Relaxed surfaces of MoNb2Se (P4/nmm)

Miller indices refer to the conventional cell with roughly a = 3.3 Å, c = 13.2 Å. A slab's termination, or an adsorbate's site, needn't be the most stable one. Unless it was free, the lattice is the bulk crystal's, which may come from another functional.

A (001) slab (2 Mo, 4 Nb and 2 Se atoms), relaxed in PBEsol:
8
Lattice="3.291 0 0 0 3.291 0 0 0 25.1002" pbc="T T F"
Se 2.468 2.468 7.386
Nb 0.823 0.823 8.613
Nb 2.468 2.468 10.257
Mo 0.823 0.823 11.778
Mo 2.468 2.468 13.323
Nb 0.823 0.823 14.843
Nb 2.468 2.468 16.487
Se 0.823 0.823 17.714
